Relaxed structures: Cmcm ZrSi2(021) on I41/amd MoB(001)

3 cells of ZrSi2(021) on 10 of MoB(001), with [11-2] along [110]; the film is strained by +4.8% and +1.4% in the plane and −1.1% along its normal. The learned potential PET-MAD placed the film on the substrate, for up to three pairs of terminations. DFT then relaxed up to 6 Å on each side of the interface, with the rest of the substrate held and the rest of the film rigid, and the same atoms of each slab alone.

The strained slab of Cmcm ZrSi2(021) alone (48 Si and 24 Zr atoms), relaxed in r2SCAN+rVV10:
72
Lattice="-6.2301 6.2301 0 -9.3451 -6.2301 0 0 0 25.6" pbc="T T F"
Si -10.791 -2.253 6.757
Si -7.676 -0.176 6.757
Si -4.561 1.901 6.757
Si -12.95 1.153 7.179
Si -9.835 3.229 7.179
Si -6.72 5.306 7.179
Zr -8.235 -2.769 7.862
Zr -5.12 -0.692 7.862
Zr -2.005 1.384 7.862
Zr -13.332 -1.72 8.008
Zr -10.217 0.356 8.008
Zr -7.103 2.433 8.008
Si -8.661 -5.519 8.632
Si -5.545 -3.442 8.632
Si -2.43 -1.365 8.632
Si -10.706 -2.369 9.054
Si -7.591 -0.292 9.054
Si -4.476 1.785 9.054
Si -11.889 -0.507 9.99
Si -8.774 1.57 9.99
Si -5.659 3.647 9.99
Si -7.597 -3.738 10.4
Si -4.482 -1.661 10.4
Si -1.367 0.416 10.4
Zr -9.124 -1.379 11.054
Zr -6.008 0.698 11.054
Zr -2.893 2.775 11.054
Zr -14.296 -0.231 11.321
Zr -11.181 1.846 11.321
Zr -8.066 3.923 11.321
Si -9.59 -4.099 11.983
Si -6.475 -2.023 11.983
Si -3.36 0.054 11.983
Si -11.553 -1.064 12.33
Si -8.438 1.013 12.33
Si -5.323 3.09 12.33
Si -12.763 0.844 13.276
Si -9.648 2.92 13.276
Si -6.533 4.997 13.276
Si -8.498 -2.354 13.626
Si -5.383 -0.277 13.626
Si -2.268 1.8 13.626
Zr -13.129 -2.073 14.293
Zr -10.014 0.004 14.293
Zr -6.899 2.081 14.293
Zr -8.964 -5.079 14.537
Zr -5.848 -3.003 14.537
Zr -2.733 -0.926 14.537
Si -10.479 -2.726 15.183
Si -7.364 -0.649 15.183
Si -4.249 1.427 15.183
Si -12.431 0.303 15.609
Si -9.316 2.38 15.609
Si -6.201 4.456 15.609
Si -7.402 -4.04 16.536
Si -4.286 -1.963 16.536
Si -1.171 0.114 16.536
Si -12.536 -3.007 16.946
Si -9.421 -0.93 16.946
Si -6.306 1.146 16.946
Zr -14.073 -0.602 17.61
Zr -10.958 1.475 17.61
Zr -7.843 3.552 17.61
Zr -9.867 -3.676 17.753
Zr -6.752 -1.599 17.753
Zr -3.637 0.478 17.753
Si -11.363 -1.389 18.369
Si -8.248 0.688 18.369
Si -5.133 2.764 18.369
Si -7.301 -4.191 18.834
Si -4.186 -2.114 18.834
Si -1.071 -0.038 18.834
